Relaxed crystal structures

Ru2WO6 (P-421m), no spin, relaxed in r2SCAN:
{"group": "P-42_1m", "cell": {"a": 4.721, "c": 8.644}, "sites": [["Ru", "2c", 0, 0.5, 0.0734], ["Ru", "2c", 0, 0.5, 0.4178], ["W", "2c", 0, 0.5, 0.7603], ["O", "4e", 0.2011, 0.7011, 0.5923], ["O", "4e", 0.2094, 0.7094, 0.2454], ["O", "4e", 0.2127, 0.7127, 0.9113]]}

RuWO4 (P-421m), relaxed in r2SCAN:
{"group": "P-42_1m", "cell": {"a": 4.762, "c": 5.728}, "sites": [["Ru", "2c", 0, 0.5, 0.1154], ["W", "2c", 0, 0.5, 0.6495], ["O", "4e", 0.2109, 0.7109, 0.8631], ["O", "4e", 0.2062, 0.7062, 0.3884]]}

RuReO4 (P-421m), relaxed in r2SCAN:
{"group": "P-42_1m", "cell": {"a": 4.757, "c": 5.657}, "sites": [["Ru", "2c", 0, 0.5, 0.1083], ["Re", "2c", 0, 0.5, 0.6446], ["O", "4e", 0.2146, 0.7146, 0.8666], ["O", "4e", 0.2004, 0.7004, 0.3823]]}

RuTcO4 (P-421m), relaxed in SCAN:
{"group": "P-42_1m", "cell": {"a": 4.576, "c": 6.156}, "sites": [["Ru", "2c", 0, 0.5, 0.1247], ["Tc", "2c", 0, 0.5, 0.6308], ["O", "4e", 0.1996, 0.6996, 0.8724], ["O", "4e", 0.1924, 0.6924, 0.376]]}

KRu4O8 (I4/m), relaxed in r2SCAN:
{"group": "I4/m", "cell": {"a": 9.868, "c": 3.157}, "sites": [["K", "2b", 0, 0, 0.5], ["Ru", "8h", 0.3521, 0.169, 0], ["O", "8h", 0.1497, 0.1983, 0], ["O", "8h", 0.5457, 0.1593, 0]]}

RuWO4 (Pnc2), relaxed in r2SCAN:
{"group": "Pnc2", "cell": {"a": 4.721, "b": 4.719, "c": 5.674}, "sites": [["Ru", "2a", 0, 0, 0.12], ["W", "2b", 0.5, 0, 0.9036], ["O", "4c", 0.8221, 0.2513, 0.3642], ["O", "4c", 0.3478, 0.2482, 0.6432]]}

RuReO4 (Pnc2), relaxed in r2SCAN:
{"group": "Pnc2", "cell": {"a": 4.664, "b": 4.711, "c": 5.637}, "sites": [["Ru", "2a", 0, 0, 0.115], ["Re", "2b", 0.5, 0, 0.8886], ["O", "4c", 0.8238, 0.2502, 0.3589], ["O", "4c", 0.3439, 0.2417, 0.6331]]}

Ru2WReO8 (Pnn2), relaxed in r2SCAN:
{"group": "Pnn2", "cell": {"a": 9.391, "b": 4.715, "c": 5.657}, "sites": [["W", "2a", 0, 0, 0.9], ["Re", "2b", 0, 0.5, 0.3995], ["Ru", "4c", 0.2511, 0.0011, 0.1219], ["O", "4c", 0.1617, 0.2519, 0.3659], ["O", "4c", 0.6613, 0.2501, 0.3657], ["O", "4c", 0.9225, 0.242, 0.6425], ["O", "4c", 0.423, 0.2488, 0.6423]]}
